Relaxed structures: Fm-3m Pt(100) on F-43m YNiSb(100)

5 cells of Pt(100) on 2 of YNiSb(100), with [031] along [001]; the film is strained by +1.4% and +1.4% in the plane and −2.4% along its normal. The learned potential PET-MAD placed the film on the substrate, for up to three pairs of terminations. DFT then relaxed up to 6 Å on each side of the interface, with the rest of the substrate held and the rest of the film rigid, and the same atoms of each slab alone.

The interface (Ni14Pt30Sb14Y14), relaxed in r2SCAN+rVV10:
72
Lattice="4.4633 4.4633 0 -4.4633 4.4633 0 0 0 46.08" pbc="T T F"
Ni -2.23 4.466 6.935
Sb -2.235 2.242 8.071
Y 0.083 4.466 8.117
Y 4.376 4.467 8.117
Sb -2.234 6.688 8.069
Ni 0 2.235 9.687
Ni 0 6.698 9.687
Y -2.234 2.239 11.249
Y -2.232 6.688 11.248
Sb 0.006 4.463 11.251
Sb 4.453 4.464 11.251
Ni -2.232 4.463 12.816
Ni 2.232 4.463 12.816
Y 0 0 14.394
Sb -2.232 2.232 14.394
Sb 2.232 2.232 14.394
Y 0 4.463 14.394
Ni 0 2.232 15.972
Ni 0 6.695 15.972
Sb 0 0 17.55
Y -2.232 2.232 17.55
Y 2.232 2.232 17.55
Sb 0 4.463 17.55
Ni -2.232 4.463 19.128
Ni 2.232 4.463 19.128
Y 0 0 20.706
Sb -2.232 2.232 20.706
Sb 2.232 2.232 20.706
Y 0 4.463 20.706
Ni 0 2.232 22.284
Ni 0 6.695 22.284
Y -2.221 6.686 23.829
Y 2.22 6.699 23.828
Sb 0.001 4.462 23.903
Sb -0.001 8.923 23.902
Ni 2.231 4.459 25.391
Ni -2.231 4.461 25.47
Sb -2.026 2.245 26.888
Sb 2.026 2.209 26.893
Y 0.096 4.72 27.226
Y -0.095 8.66 27.222
Ni -0.003 2.225 28.238
Pt -0.01 6.689 29.377
Pt 1.898 3.147 29.491
Pt 2.549 5.771 29.486
Pt -0.947 4.083 29.7
Pt -3.535 4.829 29.703
Pt -0.009 2.225 31.5
Pt 3.535 4.015 31.509
Pt 0.91 4.899 31.507
Pt -2.728 3.073 31.551
Pt -1.753 5.839 31.551
Pt 1.784 3.118 33.443
Pt -0.895 3.999 33.433
Pt -3.585 4.913 33.433
Pt 2.661 5.795 33.444
Pt -0.009 6.687 33.46
Pt -0.009 2.224 35.342
Pt -2.687 3.117 35.342
Pt 3.562 4.01 35.342
Pt 0.884 4.902 35.342
Pt -1.794 5.795 35.342
Pt 1.778 3.117 37.256
Pt -0.9 4.01 37.256
Pt -3.578 4.903 37.256
Pt 2.671 5.795 37.256
Pt -0.007 6.688 37.256
Pt -0.006 2.226 39.123
Pt -2.684 3.119 39.123
Pt 3.565 4.012 39.123
Pt 0.887 4.904 39.123
Pt -1.791 5.797 39.123

The strained slab of Fm-3m Pt(100) alone (Pt30), relaxed in r2SCAN+rVV10:
30
Lattice="4.4633 4.4633 0 -4.4633 4.4633 0 0 0 23.04" pbc="T T F"
Pt 1.781 3.12 6.784
Pt -0.896 4.013 6.784
Pt -3.574 4.905 6.783
Pt 2.673 5.799 6.785
Pt -0.002 6.69 6.783
Pt -0.007 2.224 8.649
Pt -2.684 3.118 8.649
Pt 3.564 4.009 8.648
Pt 0.885 4.901 8.65
Pt -1.792 5.796 8.648
Pt 1.776 3.114 10.562
Pt -0.903 4.006 10.562
Pt -3.582 4.9 10.562
Pt 2.667 5.792 10.562
Pt -0.009 6.685 10.562
Pt -0.01 2.22 12.475
Pt -2.688 3.113 12.475
Pt 3.561 4.006 12.475
Pt 0.883 4.898 12.475
Pt -1.795 5.791 12.475
Pt 1.777 3.114 14.39
Pt -0.901 4.006 14.39
Pt -3.579 4.899 14.39
Pt 2.67 5.792 14.39
Pt -0.008 6.684 14.39
Pt -0.007 2.223 16.257
Pt -2.685 3.115 16.257
Pt 3.563 4.008 16.257
Pt 0.885 4.901 16.257
Pt -1.793 5.793 16.257
